Relaxed structures: P-62m Pt2Ge(10-10) on Fm-3m ZrO2(110)

3 cells of Pt2Ge(10-10) on 4 of ZrO2(110), with [0001] along [1-10]; the film is strained by +1.3% and +0.9% in the plane and −1.8% along its normal. The learned potential PET-MAD placed the film on the substrate, for up to three pairs of terminations. DFT then relaxed up to 6 Å on each side of the interface, with the rest of the substrate held and the rest of the film rigid, and the same atoms of each slab alone.

The interface (18 Ge, 88 O, 36 Pt and 44 Zr atoms), relaxed in r2SCAN+rVV10:
186
Lattice="3.5926 0 0 0 20.3229 0 0 0 43.2" pbc="T T F"
O 1.797 1.227 6.575
O 1.796 3.863 6.574
O 1.797 6.308 6.575
O 1.796 8.944 6.574
O 1.797 11.389 6.575
O 1.796 14.024 6.574
O 1.797 16.469 6.575
O 1.796 19.105 6.574
Zr 0.001 -0.002 6.838
Zr 0.001 5.079 6.838
Zr 0.001 10.16 6.838
Zr 0.001 15.24 6.838
Zr 1.798 2.539 8.229
Zr 1.798 7.62 8.229
Zr 1.798 12.701 8.229
Zr 1.798 17.781 8.229
O 0.001 1.272 8.411
O 0.002 3.796 8.41
O 0.001 6.353 8.411
O 0.002 8.877 8.41
O 0.001 11.434 8.411
O 0.002 13.957 8.41
O 0.001 16.515 8.411
O 0.002 19.038 8.41
O 1.797 1.271 10.205
O 1.797 3.819 10.205
O 1.797 6.352 10.205
O 1.797 8.9 10.205
O 1.797 11.432 10.205
O 1.797 13.981 10.205
O 1.797 16.513 10.205
O 1.797 19.061 10.205
Zr 0 0 10.278
Zr 0 5.081 10.278
Zr 0 10.162 10.278
Zr 0 15.242 10.278
O 0 1.27 11.994
Zr 1.796 2.54 11.994
O 0 3.811 11.994
O 0 6.351 11.994
Zr 1.796 7.621 11.994
O 0 8.891 11.994
O 0 11.432 11.994
Zr 1.796 12.702 11.994
O 0 13.972 11.994
O 0 16.512 11.994
Zr 1.796 17.782 11.994
O 0 19.053 11.994
Zr 0 0 13.79
O 1.796 1.27 13.79
O 1.796 3.811 13.79
Zr 0 5.081 13.79
O 1.796 6.351 13.79
O 1.796 8.891 13.79
Zr 0 10.161 13.79
O 1.796 11.432 13.79
O 1.796 13.972 13.79
Zr 0 15.242 13.79
O 1.796 16.512 13.79
O 1.796 19.053 13.79
O 0 1.27 15.586
Zr 1.796 2.54 15.586
O 0 3.811 15.586
O 0 6.351 15.586
Zr 1.796 7.621 15.586
O 0 8.891 15.586
O 0 11.432 15.586
Zr 1.796 12.702 15.586
O 0 13.972 15.586
O 0 16.512 15.586
Zr 1.796 17.782 15.586
O 0 19.053 15.586
Zr 0 0 17.383
O 1.796 1.27 17.383
O 1.796 3.811 17.383
Zr 0 5.081 17.383
O 1.796 6.351 17.383
O 1.796 8.891 17.383
Zr 0 10.161 17.383
O 1.796 11.432 17.383
O 1.796 13.972 17.383
Zr 0 15.242 17.383
O 1.796 16.512 17.383
O 1.796 19.053 17.383
O 0 1.27 19.179
Zr 1.796 2.54 19.179
O 0 3.811 19.179
O 0 6.351 19.179
Zr 1.796 7.621 19.179
O 0 8.891 19.179
O 0 11.432 19.179
Zr 1.796 12.702 19.179
O 0 13.972 19.179
O 0 16.512 19.179
Zr 1.796 17.782 19.179
O 0 19.053 19.179
Zr 0 0.025 20.939
Zr 3.59 5.102 20.944
Zr 0.002 10.193 20.91
Zr 3.591 15.267 20.914
O 1.797 19.255 20.94
O 1.8 1.474 21.015
O 1.794 4.003 20.99
O 1.794 6.537 21.004
O 1.799 9.078 20.959
O 1.798 11.617 20.993
O 1.794 14.154 20.982
O 1.794 16.687 20.957
O 0.008 8.752 22.737
O 0.003 11.331 22.735
O 3.588 16.396 22.721
O 3.592 18.903 22.724
O 0.008 1.122 22.825
O 3.588 3.651 22.794
O 3.587 6.212 22.825
O 3.591 13.846 22.85
Zr 1.795 2.504 22.93
Zr 1.805 7.605 22.897
Zr 1.796 12.646 22.933
Zr 1.794 17.73 22.853
Zr 0.008 10.119 24.355
Zr 3.59 15.255 24.406
Zr 3.578 20.165 24.424
Zr 3.585 5.012 24.471
O 1.813 8.979 24.512
O 1.787 16.489 24.484
O 1.798 19.093 24.495
O 1.784 3.916 24.552
O 1.802 11.425 24.553
O 1.839 1.251 24.684
O 1.794 6.426 24.691
O 1.788 14.034 24.728
Pt 1.369 7.121 26.683
Pt 1.547 0.962 26.802
Pt 1.792 14.12 26.857
Ge 3.345 2.698 27.067
Ge 3.478 16.409 27.107
Ge 0.124 9.47 27.192
Pt 3.466 18.953 27.342
Pt 3.385 5.066 27.413
Pt 0.009 11.963 27.454
Pt 1.713 17.128 28.756
Ge 1.65 6.03 28.929
Pt 3.502 7.834 28.943
Pt 1.814 10.23 28.884
Ge 1.782 12.82 28.947
Ge 1.679 19.646 28.884
Pt 3.493 1.164 28.994
Pt 3.554 14.817 28.98
Pt 1.683 3.495 29.086
Pt 3.473 5.215 30.633
Pt 3.542 11.912 30.626
Pt 3.495 18.691 30.612
Ge 3.54 9.432 30.836
Ge 3.511 2.71 30.873
Ge 3.551 16.257 30.885
Pt 1.749 0.605 31.086
Pt 1.757 7.446 31.108
Pt 1.766 14.163 31.07
Pt 1.742 3.754 32.384
Pt 1.742 10.528 32.384
Pt 1.742 17.303 32.384
Ge 0.715 6.018 32.808
Ge 0.715 12.792 32.808
Ge 0.715 19.566 32.808
Pt 3.489 1.553 33.097
Pt 3.489 8.327 33.097
Pt 3.489 15.102 33.097
Pt 3.481 4.505 34.475
Pt 3.481 11.279 34.475
Pt 3.481 18.053 34.475
Ge 1.701 2.576 34.701
Ge 1.701 9.35 34.701
Ge 1.701 16.124 34.701
Pt 1.717 0.031 35.004
Pt 1.717 6.805 35.004
Pt 1.717 13.579 35.004
Pt 3.496 1.891 36.281
Pt 3.496 8.665 36.281
Pt 3.496 15.44 36.281
Pt 1.71 4.246 36.606
Pt 1.71 11.02 36.606
Pt 1.71 17.794 36.606
Ge 3.513 6.049 36.658
Ge 3.513 12.823 36.658
Ge 3.513 19.598 36.658

The strained slab of P-62m Pt2Ge(10-10) alone (18 Ge and 36 Pt atoms), relaxed in r2SCAN+rVV10:
54
Lattice="3.5926 0 0 0 20.3229 0 0 0 23.04" pbc="T T F"
Pt 1.77 1.104 6.708
Ge 3.573 2.906 6.675
Pt 1.769 7.879 6.708
Ge 3.573 9.681 6.675
Pt 1.769 14.653 6.708
Ge 3.573 16.455 6.674
Pt 3.584 5.461 7.103
Pt 3.584 12.235 7.103
Pt 3.584 19.009 7.103
Pt 1.794 3.579 8.392
Pt 1.794 10.354 8.393
Pt 1.794 17.128 8.392
Ge 1.783 6.126 8.633
Ge 1.783 12.9 8.633
Ge 1.783 19.674 8.633
Pt 3.575 1.298 8.77
Pt 3.575 8.072 8.77
Pt 3.575 14.847 8.77
Pt 3.557 5.141 10.335
Pt 3.557 11.915 10.335
Pt 3.557 18.69 10.335
Ge 3.582 2.722 10.647
Ge 3.582 9.496 10.647
Ge 3.582 16.271 10.648
Pt 1.8 0.602 10.804
Pt 1.8 7.376 10.804
Pt 1.8 14.151 10.804
Pt 1.784 3.736 12.119
Pt 1.784 10.511 12.119
Pt 1.784 17.285 12.119
Ge 0.757 6 12.543
Ge 0.757 12.774 12.543
Ge 0.757 19.549 12.543
Pt 3.532 1.535 12.832
Pt 3.532 8.31 12.832
Pt 3.532 15.084 12.832
Pt 3.524 4.487 14.209
Pt 3.524 11.262 14.209
Pt 3.524 18.036 14.209
Ge 1.743 2.558 14.435
Ge 1.743 9.332 14.435
Ge 1.743 16.107 14.435
Pt 1.759 0.013 14.739
Pt 1.759 6.788 14.739
Pt 1.759 13.562 14.739
Pt 3.539 1.874 16.016
Pt 3.539 8.648 16.016
Pt 3.539 15.422 16.016
Pt 1.752 4.228 16.341
Pt 1.752 11.002 16.341
Pt 1.752 17.777 16.341
Ge 3.555 6.032 16.393
Ge 3.555 12.806 16.393
Ge 3.555 19.58 16.393
